Relaxed surfaces of InTe4Ca3Tl (P-3m1)

Miller indices refer to the conventional cell with roughly a = 4.5 Å, c = 33.6 Å. A slab's termination, or an adsorbate's site, needn't be the most stable one. Unless it was free, the lattice is the bulk crystal's, which may come from another functional.

A (0001) slab (6 Ca, 2 In, 8 Te and 2 Tl atoms), relaxed in r2SCAN:
18
Lattice="4.5441 0 0 -2.2721 3.9353 0 0 0 46.0953" pbc="T T F"
Tl 0 2.624 7.49
Te 0 0 9.352
Ca 2.272 1.312 11.177
Te 0 2.624 13.008
Ca 0 0 14.84
Te 2.272 1.312 16.674
Ca 0 2.624 18.504
Te 0 0 20.356
In 2.272 1.312 22.111
In 0 2.624 23.984
Te 0 0 25.739
Ca 2.272 1.312 27.592
Te 0 2.624 29.422
Ca 0 0 31.255
Te 2.272 1.312 33.087
Ca 0 2.624 34.919
Te 0 0 36.743
Tl 2.272 1.312 38.605

A (10-16) slab (24 Ca, 8 In, 32 Te and 8 Tl atoms), relaxed in r2SCAN with the first 36 atoms held:
72
Lattice="4.5441 0 0 0 41.042 0 0 0 25.0386" pbc="T T F"
Te 0 6.676 10.743
Tl 2.272 8.935 10.729
Te 0 2.174 10.785
Ca 2.272 4.427 10.765
Ca 2.272 36.461 10.844
Te 0 38.711 10.823
Ca 2.272 40.964 10.804
In 0 29.704 10.903
In 2.272 32.004 10.917
Te 0 34.195 10.854
Te 2.272 18.491 11.035
Ca 0 20.744 11.016
Te 2.272 22.997 10.997
Ca 0 25.247 10.975
Te 2.272 27.513 10.966
Tl 0 11.73 11.091
Te 2.272 13.99 11.076
Ca 0 16.239 11.055
Tl 0 6.671 13.948
Ca 0 2.163 13.984
Te 2.272 4.412 13.962
Te 2.272 36.447 14.042
Ca 0 38.7 14.023
Te 2.272 40.952 14.003
In 2.272 27.44 14.122
In 0 29.74 14.136
Te 2.272 31.931 14.073
Ca 0 34.197 14.063
Ca 2.272 18.48 14.234
Te 0 20.733 14.215
Ca 2.272 22.983 14.194
Te 0 25.249 14.184
Tl 2.272 9.466 14.31
Te 0 11.726 14.295
Ca 2.272 13.975 14.273
Te 0 16.227 14.254
Te 2.272 4.393 7.503
Te 2.272 8.836 7.482
Te 2.272 40.988 7.547
Tl 0 11.022 7.59
In 0 34.409 7.604
Te 2.272 36.56 7.648
Ca 0 2.15 7.705
Ca 0 6.583 7.672
Te 0 25.228 7.719
Ca 0 38.766 7.748
Tl 2.272 14.183 7.758
Te 0 16.39 7.837
Te 0 20.788 7.759
Te 0 29.68 7.791
In 2.272 31.83 7.794
Ca 2.272 22.989 7.914
Ca 2.272 27.421 7.886
Ca 2.272 18.57 7.957
Ca 2.272 36.455 17.125
Ca 2.272 40.874 17.081
Te 0 2.012 17.201
In 2.272 27.613 17.245
Te 0 29.764 17.247
Ca 2.272 32.023 17.152
Tl 2.272 4.219 17.281
Ca 0 16.252 17.334
Ca 0 20.678 17.29
Te 0 34.216 17.319
Te 0 38.656 17.28
Tl 0 7.38 17.448
Ca 0 11.818 17.366
Te 2.272 22.884 17.391
In 0 25.035 17.434
Te 2.272 14.008 17.536
Te 2.272 18.456 17.491
Te 2.272 9.566 17.557
